Relaxed structures from a DFT study of C on Al's site in GaAl7N8 (Cm)

They can include metastable forms and reference structures, such as a clean host or a free molecule. Learned potentials proposed many of the starting structures, and made any amorphous part.

A periodic cell (Al27CGa4N32, charge +1), relaxed in r2SCAN:
64
Lattice="-5.0094 -6.2314 -5.3961 5.0094 -6.2314 5.3961 -5.0098 -6.2314 5.3975" pbc="T T T"
Al -4.933 -7.795 -2.691
Al -7.515 -9.352 -1.806
N -4.391 -9.36 -1.828
Al -2.512 -9.312 -1.758
N -4.107 -6.229 -1.802
C -2.532 -6.234 -1.797
Al -2.512 -3.148 -1.759
N -2.053 -6.23 -0.309
Al -4.999 -12.462 0.003
N -1.974 -12.461 0.008
N -6.982 -9.389 0.036
Ga -5.026 -9.361 0.013
N -1.9 -9.36 0.013
Al -4.934 -6.229 0.006
N -1.9 -3.1 0.012
Al -2.52 -7.801 0.84
Al -2.518 -4.659 0.841
Al -7.534 -10.971 0.928
Al -2.503 -10.907 0.934
N 0.612 -10.879 0.92
N -4.395 -7.766 0.915
N 0.596 -7.797 0.901
N 0.597 -4.663 0.902
N 0.614 -1.581 0.918
N -4.42 -10.94 0.96
N -1.909 -7.774 2.648
Al -5.022 -13.966 2.74
N -1.834 -14.01 2.731
Al -5.024 -10.958 2.742
N -1.838 -10.913 2.73
Al 0.073 -10.897 2.707
Al -5.011 -7.798 2.697
Al -0.001 -7.779 2.688
N -1.909 -4.685 2.65
Al -0.001 -4.681 2.689
N -7.008 -13.756 2.86
N -7.011 -11.168 2.861
N -4.434 -15.554 3.59
N -4.331 -12.462 3.568
Al -2.459 -12.462 3.611
N -4.435 -9.369 3.59
Al -2.507 -9.338 3.589
N 0.618 -9.331 3.568
N -4.405 -6.229 3.552
Al -2.503 -6.23 3.574
N 0.59 -6.23 3.596
Al 2.494 -6.231 3.594
Ga -5.039 -12.461 5.341
Al -5.002 -15.58 5.402
N -1.842 -12.462 5.395
Al -5.002 -9.344 5.402
N -1.973 -9.303 5.43
Ga -0.018 -9.331 5.408
N -1.899 -6.23 5.379
Ga 4.985 -6.23 5.388
Al -2.502 -14.019 6.295
Al -2.5 -10.904 6.295
N 0.616 -10.924 6.312
Al 2.509 -7.785 6.331
Al -2.523 -7.721 6.323
N 0.592 -7.752 6.354
N -1.907 -14.059 8.097
N -1.908 -10.864 8.098
Al -0.002 -10.892 8.093

A periodic cell (Al27CGa4N32, charge -1), relaxed in r2SCAN:
64
Lattice="-5.0094 -6.2314 -5.3961 5.0094 -6.2314 5.3961 -5.0098 -6.2314 5.3975" pbc="T T T"
Al -4.999 -7.844 -2.675
N -4.443 -9.414 -1.84
Al -2.464 -3.089 -1.829
Al -2.563 -9.236 -1.681
N -4.176 -6.394 -1.704
C -2.81 -7.059 -1.331
N -2.039 -6.291 -0.2
N -6.994 -9.326 -0.061
Al -5.002 -12.458 0.008
Ga -0.005 -12.466 0.006
Ga -5.046 -9.379 0.01
Al -5.001 -6.273 0.042
N -1.903 -3.102 -0.003
N -1.848 -9.432 0.056
Al -2.566 -7.851 0.778
Al -2.531 -4.702 0.79
Al -7.479 -10.884 0.911
N -4.352 -10.947 0.931
N 0.647 -10.901 0.927
N 0.605 -7.808 0.9
N 0.584 -4.673 0.9
N 0.609 -1.592 0.942
Al -2.452 -10.936 0.962
N -4.448 -7.798 0.963
N -6.85 -10.694 2.587
N -1.911 -7.799 2.643
N -1.929 -4.701 2.617
Al -5.055 -13.959 2.744
N -1.883 -14.015 2.699
Al 0.2 -10.965 2.748
Al -5.055 -10.877 2.697
Al -5.022 -7.795 2.73
Al -0.011 -7.804 2.681
Al -0.028 -4.711 2.677
N -6.982 -13.86 2.84
N -1.775 -10.938 2.758
Al -2.523 -15.587 3.544
N -4.356 -12.429 3.541
N -4.432 -15.555 3.586
Al -2.478 -12.46 3.609
N -4.374 -9.339 3.618
Al -2.47 -9.344 3.601
N 0.636 -9.337 3.578
N -4.398 -6.218 3.562
Al -2.499 -6.247 3.562
N 0.576 -6.246 3.595
Al 2.484 -6.184 3.6
Ga -5.066 -12.473 5.32
Al -4.981 -15.604 5.414
N -1.889 -12.444 5.405
Al -4.999 -9.351 5.398
N -1.967 -9.297 5.449
Ga -0.016 -9.339 5.405
N -1.898 -6.215 5.373
N 3.051 -6.248 5.405
Al -2.502 -14.01 6.3
Al -2.517 -10.886 6.326
N 0.593 -10.947 6.31
Al 2.495 -7.797 6.307
N 0.584 -7.757 6.352
Al -2.516 -7.704 6.37
N -1.91 -13.945 8.102
Al -0.027 -10.885 8.103
N -1.93 -10.836 8.126

A periodic cell (Al27CGa4N32, atomic moments summing to 0.6 μB), relaxed in r2SCAN:
64
Lattice="-5.0094 -6.2314 -5.3961 5.0094 -6.2314 5.3961 -5.0098 -6.2314 5.3975" pbc="T T T"
Al -4.989 -7.848 -2.684
N -4.408 -9.401 -1.832
Al -2.464 -3.1 -1.831
Al -2.53 -9.374 -1.736
N -4.147 -6.374 -1.72
C -2.73 -6.744 -1.507
N -2.089 -6.352 -0.226
N -6.99 -9.331 -0.061
Al -5.004 -12.457 0.018
N -6.911 -12.449 0.001
Ga -5.043 -9.385 0.013
N -1.893 -9.39 0.032
Al -4.99 -6.272 0.043
N -1.907 -3.112 -0.004
Al -2.537 -4.697 0.799
Al -7.488 -10.881 0.918
N -4.355 -10.946 0.932
N 0.629 -10.888 0.918
Al -2.535 -7.864 0.908
N -4.412 -7.8 0.944
N 0.59 -7.805 0.902
N 0.576 -4.679 0.9
N 0.605 -1.593 0.939
Al -2.464 -10.932 0.956
N -6.857 -10.724 2.601
N -1.928 -4.704 2.622
N -1.873 -14.016 2.702
Al -5.053 -10.875 2.695
Al 0.172 -10.936 2.732
Al -5.017 -7.799 2.722
N -1.892 -7.795 2.688
Al 0.008 -7.797 2.699
Al -0.025 -4.708 2.684
Al -5.057 -13.958 2.756
N -1.783 -10.93 2.753
N -7.046 -13.871 2.924
Al -2.53 -15.586 3.547
N -4.364 -12.43 3.544
N -4.45 -15.557 3.583
Al -2.48 -12.462 3.601
Al -2.473 -9.352 3.624
N -4.373 -9.34 3.615
N 0.637 -9.335 3.583
N -4.393 -6.226 3.562
Al -2.497 -6.24 3.59
N 0.581 -6.239 3.605
Al 2.486 -6.215 3.601
Ga -5.065 -12.476 5.319
Al -4.999 -15.594 5.408
N -1.878 -12.455 5.392
Al -5.005 -9.352 5.394
Ga -0.016 -9.339 5.41
N 3.048 -6.247 5.404
Ga 5 -6.236 5.399
N -1.969 -9.301 5.47
Al -2.507 -14.016 6.292
Al -2.52 -10.908 6.307
N 0.596 -10.949 6.306
Al 2.493 -7.8 6.31
N 0.573 -7.759 6.366
Al -2.532 -7.708 6.366
N -1.906 -13.962 8.09
N -1.912 -10.882 8.101
Al -0.008 -10.902 8.096

A periodic cell (Al27CGa4N32, charge +1), relaxed in r2SCAN:
64
Lattice="-5.0094 -6.2314 -5.3961 5.0094 -6.2314 5.3961 -5.0098 -6.2314 5.3975" pbc="T T T"
Al -5.027 -7.799 -2.674
Al -2.538 -6.235 -1.863
Al -7.546 -9.401 -1.773
N -4.406 -9.343 -1.796
Al -2.489 -9.345 -1.768
N -4.423 -6.233 -1.803
N -1.971 -6.204 -0.051
Ga -9.961 -12.449 0.014
Al -5.022 -12.397 0.045
N -1.901 -12.445 0.031
Ga -5.04 -9.387 0.041
N -1.843 -9.348 0.036
Ga -0.01 -6.214 -0.008
N -1.916 -3.123 -0.044
N -7.016 -12.188 0.164
N -7.066 -9.6 0.164
C -7.54 -10.892 0.916
N -4.342 -10.921 0.93
Al -2.473 -10.891 0.922
N -4.413 -7.769 0.918
Al -2.497 -7.773 0.907
N 0.602 -7.799 0.939
Al -2.52 -4.66 0.888
N 0.61 -4.634 0.926
N 0.594 -1.589 0.938
N -7.009 -10.895 2.404
Al -5.027 -10.894 2.646
N -1.922 -14.057 2.746
N -6.91 -14.022 2.715
Al -5.009 -14.011 2.706
N -1.842 -10.89 2.701
Al 0.07 -10.895 2.71
Al -5.009 -7.773 2.708
Al -0.016 -7.762 2.722
N -1.92 -7.739 2.744
N -1.899 -4.659 2.687
Al 0.003 -4.661 2.706
N -4.41 -12.432 3.544
Al 2.497 -9.322 3.538
N -4.421 -15.573 3.603
Al -2.494 -12.454 3.594
N -4.443 -9.356 3.582
Al -2.517 -9.333 3.591
N 0.618 -9.325 3.556
N -4.392 -6.213 3.564
Al -2.515 -6.157 3.625
N 0.567 -6.213 3.638
Al 2.494 -6.213 3.623
Al -4.936 -15.567 5.411
N -1.919 -12.501 5.404
Al -0.005 -12.465 5.398
Al -5.012 -9.348 5.393
N -1.974 -9.288 5.402
Ga -0.014 -9.328 5.394
N -4.09 -17.099 6.327
Al -2.507 -10.897 6.307
N 0.591 -10.927 6.316
Al 2.506 -7.793 6.304
Al -2.535 -7.736 6.349
N 0.592 -7.727 6.312
Al -2.528 -14.046 6.35
N -1.9 -13.991 8.113
N -1.916 -10.898 8.109
Al -0.019 -10.895 8.097

A periodic cell (Al27CGa4N32, charge -1), relaxed in r2SCAN:
64
Lattice="-5.0094 -6.2314 -5.3961 5.0094 -6.2314 5.3961 -5.0098 -6.2314 5.3975" pbc="T T T"
Al -5.019 -7.802 -2.682
Al -2.538 -6.205 -1.921
N -4.405 -9.348 -1.805
Al -2.494 -9.345 -1.799
N -4.436 -6.222 -1.813
Al -7.534 -9.428 -1.734
N -1.992 -6.205 -0.086
N -1.917 -3.116 -0.057
Ga -5.067 -9.41 0.038
N -1.884 -9.358 0.001
Al 0.015 -9.293 0.023
Ga -0.035 -6.194 -0.022
Ga -9.82 -12.389 0.054
N -1.839 -12.433 0.051
N -7.042 -9.498 0.143
N -4.368 -10.967 0.903
Al -2.492 -10.909 0.914
N -4.413 -7.781 0.907
Al -2.516 -7.785 0.859
N 0.561 -7.752 0.923
Al -2.517 -4.657 0.871
N 0.597 -4.628 0.92
N 0.615 -1.601 0.94
N 0.854 -10.696 1.032
C -7.806 -10.088 1.38
N -6.987 -10.853 2.497
Al -5.052 -10.894 2.629
N -1.922 -7.811 2.638
N -6.906 -14.033 2.69
Al -5.001 -14.016 2.699
N -1.883 -10.92 2.702
Al 0.006 -10.862 2.745
Al -4.985 -7.763 2.714
Al -0.029 -7.76 2.714
N -1.893 -4.685 2.675
Al 0.006 -4.676 2.707
N -1.908 -14.075 2.758
N -4.417 -12.432 3.538
Al 2.457 -9.292 3.463
N -4.42 -15.577 3.62
Al -2.504 -12.484 3.616
N -4.424 -9.357 3.572
Al -2.511 -9.353 3.584
N 0.569 -9.304 3.605
Al -2.458 -6.255 3.601
N -4.353 -6.208 3.563
N 0.635 -6.218 3.603
Al 2.544 -6.199 3.646
N -1.843 -6.449 5.284
N -1.933 -12.531 5.423
Al -0.023 -12.481 5.401
N -1.976 -9.42 5.395
Al -5.02 -9.337 5.375
Ga -0.026 -9.333 5.425
Al -0.044 -6.261 5.395
Al -2.516 -10.954 6.311
N 0.597 -10.947 6.321
Al -2.485 -7.814 6.27
N 0.659 -7.763 6.338
Al 2.552 -7.799 6.306
Al -2.565 -14.112 6.415
N -1.846 -13.934 8.146
N -1.895 -10.893 8.106
Al 0.004 -10.904 8.106

A periodic cell (Al27CGa4N32, atomic moments summing to 0.6 μB), relaxed in r2SCAN:
64
Lattice="-5.0094 -6.2314 -5.3961 5.0094 -6.2314 5.3961 -5.0098 -6.2314 5.3975" pbc="T T T"
Al -5.019 -7.802 -2.674
Al -2.548 -6.211 -1.911
N -4.414 -9.349 -1.793
Al -2.495 -9.342 -1.794
N -4.434 -6.219 -1.813
Al -7.547 -9.422 -1.735
N -1.989 -6.198 -0.083
Ga -9.855 -12.426 0.035
N -1.846 -12.441 0.045
Ga -5.066 -9.41 0.047
N -1.874 -9.356 0.004
Ga -0.033 -6.195 -0.018
N -1.897 -3.116 -0.012
N -7.094 -9.485 0.222
N -4.373 -10.966 0.904
Al -2.493 -10.906 0.907
N -4.427 -7.779 0.905
Al -2.519 -7.785 0.861
N 0.592 -7.765 0.927
Al -2.514 -4.663 0.899
N 0.602 -4.635 0.93
N 0.616 -1.602 0.948
N 0.881 -10.723 1.013
C -7.729 -10.402 1.201
N -7.043 -10.789 2.466
Al -5.053 -10.885 2.623
N -1.919 -7.806 2.639
N -6.91 -14.023 2.692
Al -5.006 -14.014 2.695
N -1.871 -10.909 2.69
Al 0.02 -10.865 2.742
Al -5.002 -7.771 2.708
Al -0.024 -7.755 2.713
N -1.898 -4.681 2.7
Al 0.003 -4.677 2.717
N -1.911 -14.068 2.778
N -4.429 -12.423 3.535
N -4.423 -15.575 3.618
Al -2.509 -12.461 3.599
N -4.44 -9.359 3.575
Al -2.515 -9.347 3.576
N 0.605 -9.305 3.583
Al 2.486 -9.275 3.599
Al -2.466 -6.258 3.609
N -4.37 -6.218 3.556
N 0.631 -6.22 3.603
Al 2.53 -6.203 3.639
N -1.849 -6.419 5.299
Al -4.985 -15.524 5.412
N -1.918 -12.489 5.402
Al -0.005 -12.466 5.396
N -1.972 -9.402 5.384
Al -4.999 -9.343 5.393
Ga -0.022 -9.331 5.417
Al -0.041 -6.262 5.392
Al -2.514 -10.925 6.312
N 0.602 -10.939 6.32
Al -2.484 -7.8 6.271
N 0.659 -7.764 6.335
Al 2.548 -7.79 6.33
Al -2.539 -13.988 6.365
N -1.89 -13.975 8.125
N -1.899 -10.895 8.106
Al 0 -10.902 8.103

A periodic cell (Al27CGa4N32, charge +1), relaxed in r2SCAN:
64
Lattice="-5.0094 -6.2314 -5.3961 5.0094 -6.2314 5.3961 -5.0098 -6.2314 5.3975" pbc="T T T"
Al -5.031 -7.741 -2.74
N -4.513 -5.957 -1.958
N -4.399 -9.289 -1.838
Al -2.495 -9.323 -1.797
Al -2.527 -6.168 -1.843
Al -2.507 -3.158 -1.838
Al -5.006 -12.455 0.007
N -1.959 -12.463 0.003
N -6.933 -12.432 0.021
N -6.997 -9.358 0.019
Ga -5.021 -9.341 0.006
N -1.906 -9.326 0.009
N -1.984 -6.214 -0.039
N -1.925 -3.113 -0.035
Ga -0.022 -12.454 0.059
Al -0.018 -9.325 0.063
N -4.337 -10.928 0.925
Al -2.434 -10.892 0.897
Al -2.521 -7.765 0.889
N 0.612 -7.792 0.91
N -4.42 -7.708 0.882
Al -2.502 -4.659 0.905
N 0.594 -4.633 0.91
N 0.615 -1.591 0.907
Al -7.533 -10.9 0.963
N 0.513 -10.861 1.224
N -6.924 -13.983 2.709
Al -5.002 -14.017 2.704
N -1.907 -14.026 2.688
N -6.856 -10.898 2.695
Al -4.978 -10.895 2.687
N -1.591 -10.891 2.694
C -0.019 -10.887 2.691
Al -5.005 -7.77 2.701
N -1.909 -7.77 2.687
Al -0.024 -7.818 2.66
N -1.901 -4.658 2.7
Al -0.001 -4.66 2.699
N 0.52 -9.599 3.398
N -4.322 -12.441 3.525
N -4.431 -15.585 3.648
Al -2.519 -15.578 3.602
Al -2.416 -12.457 3.588
N -4.359 -9.347 3.565
Al -2.445 -9.331 3.585
N 0.58 -6.267 3.595
N -4.399 -6.205 3.606
Al -2.493 -6.21 3.606
Al 2.49 -6.234 3.594
Ga -5.017 -12.446 5.36
N -1.905 -12.445 5.398
Al -0.018 -12.387 5.374
Ga -0.026 -9.395 5.362
Al -5.005 -9.343 5.368
N -1.961 -9.342 5.393
Al -2.505 -14.003 6.299
Al -2.523 -10.897 6.305
N 0.613 -10.921 6.337
Al -2.501 -7.777 6.3
N 0.593 -7.791 6.282
Al 2.492 -7.8 6.284
N -1.919 -14.031 8.104
N -1.922 -10.898 8.103
Al -0.016 -10.894 8.118

A periodic cell (Al27CGa4N32, charge -1), relaxed in r2SCAN:
64
Lattice="-5.0094 -6.2314 -5.3961 5.0094 -6.2314 5.3961 -5.0098 -6.2314 5.3975" pbc="T T T"
Al -4.982 -7.823 -2.665
N -4.393 -9.42 -1.839
Al -2.499 -9.339 -1.822
Al -2.573 -6.253 -1.799
Al -2.534 -3.176 -1.837
N -4.376 -6.438 -1.687
N -1.977 -12.453 0.013
N -6.941 -12.434 0.028
N -6.977 -9.355 0.027
Ga -5.013 -9.349 0.003
N -1.955 -9.307 -0.032
Al -4.972 -6.252 0.004
N -1.92 -6.219 -0.007
N -1.927 -3.118 -0.025
Al -0.003 -3.115 -0.002
Ga -0.028 -12.432 0.123
Al -0.058 -9.288 0.136
N -4.382 -10.952 0.917
Al -2.498 -10.861 0.871
Al -2.533 -7.764 0.901
N 0.665 -7.726 0.869
Al -2.498 -4.675 0.907
N 0.614 -4.628 0.915
N 0.617 -1.608 0.931
Al -7.557 -10.897 0.981
N -4.42 -7.775 0.986
N 0.536 -10.816 1.121
C -0.283 -10.079 2.23
N -1.644 -10.743 2.605
Al -0.063 -7.889 2.589
N -6.868 -14.019 2.69
Al -4.964 -14.019 2.702
N -1.886 -14.039 2.683
N -6.877 -10.939 2.721
Al -4.993 -10.91 2.692
N -1.953 -7.73 2.705
N -1.913 -4.657 2.709
Al -0.009 -4.721 2.695
Al -5.018 -7.78 2.754
N 0.553 -9.494 3.419
N -4.25 -12.426 3.499
Al -2.526 -15.566 3.617
Al -2.272 -12.403 3.553
N -4.397 -9.358 3.602
Al -2.498 -9.299 3.573
N 0.564 -6.301 3.576
Al 2.471 -6.251 3.592
N -4.417 -6.205 3.646
Al -2.516 -6.197 3.622
N -4.431 -15.572 3.66
Ga -4.969 -12.425 5.327
Ga -0.012 -9.431 5.327
N -1.866 -12.436 5.4
N -1.958 -9.345 5.377
Al -0.008 -6.253 5.382
Al -2.48 -13.988 6.292
Al -2.501 -10.904 6.297
Al -2.494 -7.783 6.309
N 0.602 -7.81 6.271
Al 2.496 -7.803 6.294
N 0.621 -10.951 6.354
N -1.914 -14.041 8.114
N -1.91 -10.92 8.097
Al -0.008 -10.892 8.139

A periodic cell (Al27CGa4N32, atomic moments summing to 0.6 μB), relaxed in r2SCAN:
64
Lattice="-5.0094 -6.2314 -5.3961 5.0094 -6.2314 5.3961 -5.0098 -6.2314 5.3975" pbc="T T T"
Al -4.982 -7.809 -2.665
N -4.389 -9.402 -1.828
Al -2.495 -9.334 -1.816
Al -2.568 -6.257 -1.796
Al -2.539 -3.174 -1.845
N -4.379 -6.41 -1.7
Al -5.021 -12.462 0.003
N -1.973 -12.451 0.014
N -6.95 -12.425 0.029
N -6.993 -9.358 0.022
Ga -5.016 -9.345 0.011
N -1.917 -9.307 -0.015
Al -0.027 -9.275 0.003
Al -4.98 -6.257 -0.003
N -1.921 -6.22 -0.008
N -1.935 -3.118 -0.038
Al -0.004 -3.111 -0.004
Ga -0.035 -12.436 0.112
N -4.369 -10.942 0.932
Al -2.483 -10.863 0.868
Al -2.526 -7.759 0.898
N 0.619 -7.772 0.895
Al -2.499 -4.675 0.897
N 0.611 -4.63 0.916
N 0.614 -1.595 0.93
Al -7.559 -10.89 0.982
N -4.415 -7.772 0.985
N 0.481 -10.756 1.147
C -0.205 -10.397 2.41
N -1.621 -10.76 2.619
Al -0.036 -7.761 2.643
N -6.865 -14.019 2.691
Al -4.965 -14.011 2.679
N -1.886 -14.039 2.677
N -6.889 -10.936 2.719
Al -4.998 -10.907 2.7
Al -5.024 -7.783 2.749
N -1.919 -7.741 2.699
N -1.907 -4.664 2.7
Al -0.006 -4.691 2.696
N 0.49 -9.483 3.345
N -4.259 -12.432 3.506
N -4.412 -15.575 3.614
Al -2.507 -15.572 3.598
Al -2.303 -12.434 3.569
N -4.39 -9.356 3.599
Al -2.49 -9.292 3.585
N 0.581 -6.258 3.599
N -4.416 -6.202 3.641
Al -2.515 -6.198 3.617
Al 2.49 -6.234 3.597
Ga -4.98 -12.43 5.337
Ga -0.025 -9.425 5.331
N -1.885 -12.449 5.408
N -1.961 -9.343 5.382
Al -2.5 -14 6.298
Al -2.505 -10.904 6.299
N 0.618 -10.949 6.329
Al -2.498 -7.78 6.312
N 0.6 -7.803 6.25
Al 2.497 -7.804 6.287
N -1.932 -14.038 8.117
N -1.905 -10.912 8.098
Al -0.006 -10.898 8.11

A periodic cell (Al55CGa8N64, charge +1), relaxed in r2SCAN:
128
Lattice="-10.0192 -6.2314 0.0014 10.0192 -6.2314 -0.0014 -0.0004 -6.2314 10.7936" pbc="T T T"
Ga -4.989 -9.356 0.006
N 3.022 -9.368 0.015
N -1.891 -9.342 0.009
N -6.933 -6.213 0.02
Al -5.011 -6.223 0.003
N 3.129 -6.229 0.009
Al 5.04 -6.226 0.006
N 8.074 -6.237 0.002
Ga -5.023 -3.125 0.002
N -1.896 -3.115 0.001
Al 0.009 -3.118 -0.001
N 3.072 -3.12 0.003
Ga -0.006 -12.466 0.054
Al -0.002 -9.338 0.058
Al -2.427 -10.902 0.907
Al -7.496 -7.79 0.908
N -4.399 -7.751 0.923
Al -2.508 -7.784 0.902
N 0.629 -7.812 0.921
Al 2.519 -7.782 0.907
N 5.62 -7.765 0.923
Al 7.513 -7.801 0.9
N -4.383 -4.706 0.921
Al -2.492 -4.67 0.904
Al 2.515 -4.677 0.907
N 5.69 -4.706 0.947
N 0.623 -4.639 0.927
N 0.632 -1.594 0.919
Al 2.496 -10.911 0.964
N 0.525 -10.871 1.22
Al -0.003 -13.977 2.664
Al -4.997 -10.906 2.702
N -1.586 -10.901 2.699
C -0.006 -10.897 2.694
N 3.163 -10.909 2.7
N -6.913 -7.768 2.712
Al -4.993 -7.789 2.704
N -1.886 -7.796 2.692
Al -0.006 -7.837 2.667
N 3.101 -7.806 2.712
Al 5.024 -7.786 2.705
N 8.135 -7.791 2.69
Al -4.97 -4.675 2.701
N -1.889 -4.67 2.703
Al 0.01 -4.67 2.703
N 3.12 -4.679 2.706
N 0.513 -12.203 3.447
N 0.535 -9.605 3.411
N 5.695 -6.215 3.542
Al -2.414 -12.462 3.593
Al 2.496 -12.416 3.563
N -4.361 -9.362 3.583
Al 2.515 -9.397 3.568
Al -7.494 -9.337 3.599
Al -2.444 -9.347 3.591
N 5.618 -9.342 3.596
Al 7.52 -9.345 3.595
N 0.592 -6.275 3.592
N -4.367 -6.236 3.561
Al -2.473 -6.234 3.6
Al 2.499 -6.242 3.595
N 0.626 -3.071 3.555
Ga -4.994 -12.458 5.383
N -1.893 -12.457 5.397
N 3.029 -12.459 5.369
Al -0.003 -12.41 5.375
Al -4.986 -9.351 5.389
N -1.949 -9.351 5.394
Ga -0.009 -9.396 5.369
N 3.085 -9.352 5.372
N -6.897 -9.347 5.393
Al 5.009 -9.346 5.389
N 8.065 -9.348 5.395
Ga 10.015 -9.344 5.395
Ga -5.017 -6.231 5.387
N -1.898 -6.231 5.401
Al 0.004 -6.239 5.398
N 3.066 -6.232 5.389
Al -2.499 -14.019 6.303
N 0.613 -13.962 6.284
Al 2.512 -14.022 6.292
Al -7.499 -10.902 6.302
N -4.39 -10.873 6.321
Al -2.502 -10.908 6.31
N 0.622 -10.934 6.325
Al 2.514 -10.902 6.304
N 5.617 -10.872 6.313
Al 7.515 -10.908 6.304
N -4.395 -7.82 6.315
Al -2.498 -7.784 6.304
N 0.613 -7.786 6.288
Al 2.512 -7.795 6.293
N 5.623 -7.821 6.313
N 0.62 -4.708 6.321
Al 0.002 -17.138 8.107
Al -5.009 -14.02 8.097
N -1.891 -14.017 8.095
Al 0.01 -14.017 8.096
N 3.105 -14.027 8.095
N -6.908 -10.902 8.1
Al -5.008 -10.904 8.099
N -1.895 -10.909 8.099
Al 0.005 -10.906 8.104
N 3.119 -10.901 8.094
Al 5.02 -10.903 8.098
N 8.123 -10.909 8.097
Al -5.01 -7.793 8.097
N -1.892 -7.787 8.097
Al 0.008 -7.79 8.099
N 3.105 -7.792 8.095
Al -2.48 -15.578 8.993
N 0.588 -15.593 9.035
Al 2.496 -15.584 8.996
Al -7.497 -12.458 9.001
N -4.421 -12.463 8.997
Al -2.513 -12.463 8.99
N 0.635 -12.463 8.956
Al 2.533 -12.461 8.997
N 5.608 -12.465 8.994
Al 7.513 -12.464 8.987
Al 2.505 -9.35 8.993
N -4.389 -9.347 8.962
Al -2.49 -9.347 8.995
N 0.599 -9.347 8.996
N 5.642 -9.344 8.957
N 0.621 -6.219 8.998
N -1.951 -12.463 10.79
Ga 0.001 -12.457 10.788

A periodic cell (Al55CGa8N64, charge -1), relaxed in r2SCAN:
128
Lattice="-10.0192 -6.2314 0.0014 10.0192 -6.2314 -0.0014 -0.0004 -6.2314 10.7936" pbc="T T T"
N 3.043 -9.359 0.026
Ga 4.997 -9.347 0.007
N -6.944 -6.206 0.021
Al -5.029 -6.21 0.005
N 8.064 -6.209 0.008
Al 0.01 -3.103 0.004
Ga -0.006 -12.438 0.109
Al -0.053 -9.299 0.146
Al -2.48 -10.853 0.88
Al -7.505 -7.785 0.922
Al -2.53 -7.761 0.892
Al 2.535 -7.764 0.903
N 5.634 -7.751 0.915
Al 7.53 -7.784 0.907
N -4.416 -7.736 0.914
N 0.671 -7.731 0.874
N -4.391 -4.699 0.928
Al -2.5 -4.656 0.904
Al 2.519 -4.672 0.906
N 5.65 -4.689 0.924
N 0.625 -4.624 0.921
N 0.627 -1.602 0.937
Al 2.464 -10.901 0.983
N 0.55 -10.824 1.112
C -0.278 -10.081 2.228
N -1.65 -10.75 2.614
Al -0.056 -7.901 2.59
Al -4.989 -10.905 2.699
N 3.134 -10.944 2.725
Al -9.972 -7.824 2.739
N -6.884 -7.81 2.702
Al -5.001 -7.78 2.703
N 3.137 -7.807 2.705
Al 5.055 -7.767 2.706
N 8.155 -7.795 2.681
N -1.945 -7.74 2.686
Al -5.003 -4.674 2.71
N -1.896 -4.659 2.696
Al 0.006 -4.724 2.698
N 3.131 -4.702 2.699
N 0.569 -9.491 3.428
N 5.759 -6.194 3.528
Al 2.438 -12.494 3.612
Al -2.27 -12.405 3.56
Al -7.494 -9.364 3.598
Al 2.491 -9.402 3.558
N -4.393 -9.349 3.59
Al -2.494 -9.302 3.569
N 5.622 -9.339 3.593
Al 7.528 -9.329 3.588
N 0.576 -6.311 3.567
Al 2.48 -6.261 3.579
N -4.381 -6.225 3.569
Al -2.492 -6.206 3.6
N 0.637 -3.202 3.568
N 0.638 -12.672 3.716
Ga -0.003 -9.431 5.319
Ga -4.974 -12.451 5.355
Al 0.045 -12.507 5.404
N 3.072 -12.474 5.418
Ga 5.007 -12.462 5.399
N -1.874 -12.449 5.406
N -6.902 -9.356 5.403
N 3.09 -9.354 5.372
Al -4.995 -9.347 5.394
N -1.953 -9.347 5.373
Al 5.01 -9.343 5.382
N 8.075 -9.342 5.392
Al 0.007 -6.263 5.374
N -1.901 -6.226 5.4
N 3.072 -6.238 5.376
Ga 0.017 -3.133 5.404
Al -2.491 -14.003 6.286
Al 2.505 -14.034 6.316
N 0.624 -10.957 6.327
Al -7.509 -10.915 6.303
N -4.389 -10.87 6.321
Al -2.492 -10.906 6.294
Al 2.51 -10.911 6.296
N 5.63 -10.862 6.314
Al 7.526 -10.899 6.301
N -4.383 -7.824 6.322
Al -2.488 -7.786 6.297
N 0.605 -7.805 6.285
Al 2.502 -7.799 6.282
N 5.624 -7.814 6.303
N 0.614 -4.744 6.338
N 0.619 -14.036 6.387
Al 0.004 -17.133 8.133
N -1.908 -14 8.088
Al -0.002 -14.037 8.143
N 3.115 -14.033 8.118
N -6.919 -10.897 8.106
Al -5.018 -10.897 8.096
N -1.9 -10.898 8.092
Al 0.003 -10.903 8.089
N 3.116 -10.897 8.094
Al 5.014 -10.898 8.089
N 8.12 -10.897 8.097
Al -5.005 -7.791 8.101
N -1.891 -7.78 8.095
Al 0.011 -7.786 8.095
N 3.096 -7.783 8.09
Al 5 -7.775 8.08
N 0.633 -12.451 8.946
N 5.619 -9.333 8.939
Al -2.502 -15.558 8.971
Al 2.47 -15.581 9.021
Al -7.517 -12.454 9.009
N -4.432 -12.454 8.995
Al -2.522 -12.451 8.984
Al 2.529 -12.459 8.994
N 5.617 -12.456 8.985
Al 7.522 -12.454 8.99
N -4.386 -9.345 8.962
Al -2.488 -9.341 8.992
N 0.594 -9.345 8.993
Al 2.497 -9.345 8.986
N 0.607 -6.227 9.015
N 0.567 -15.589 9.074
Ga -5.009 -15.566 10.785
N -1.95 -15.534 10.758
N -1.958 -12.439 10.779
Ga 0.002 -12.422 10.772
N 3.142 -12.445 10.789
Al 5.041 -12.45 10.789
N -1.898 -9.335 10.789
N 3.058 -9.342 10.787
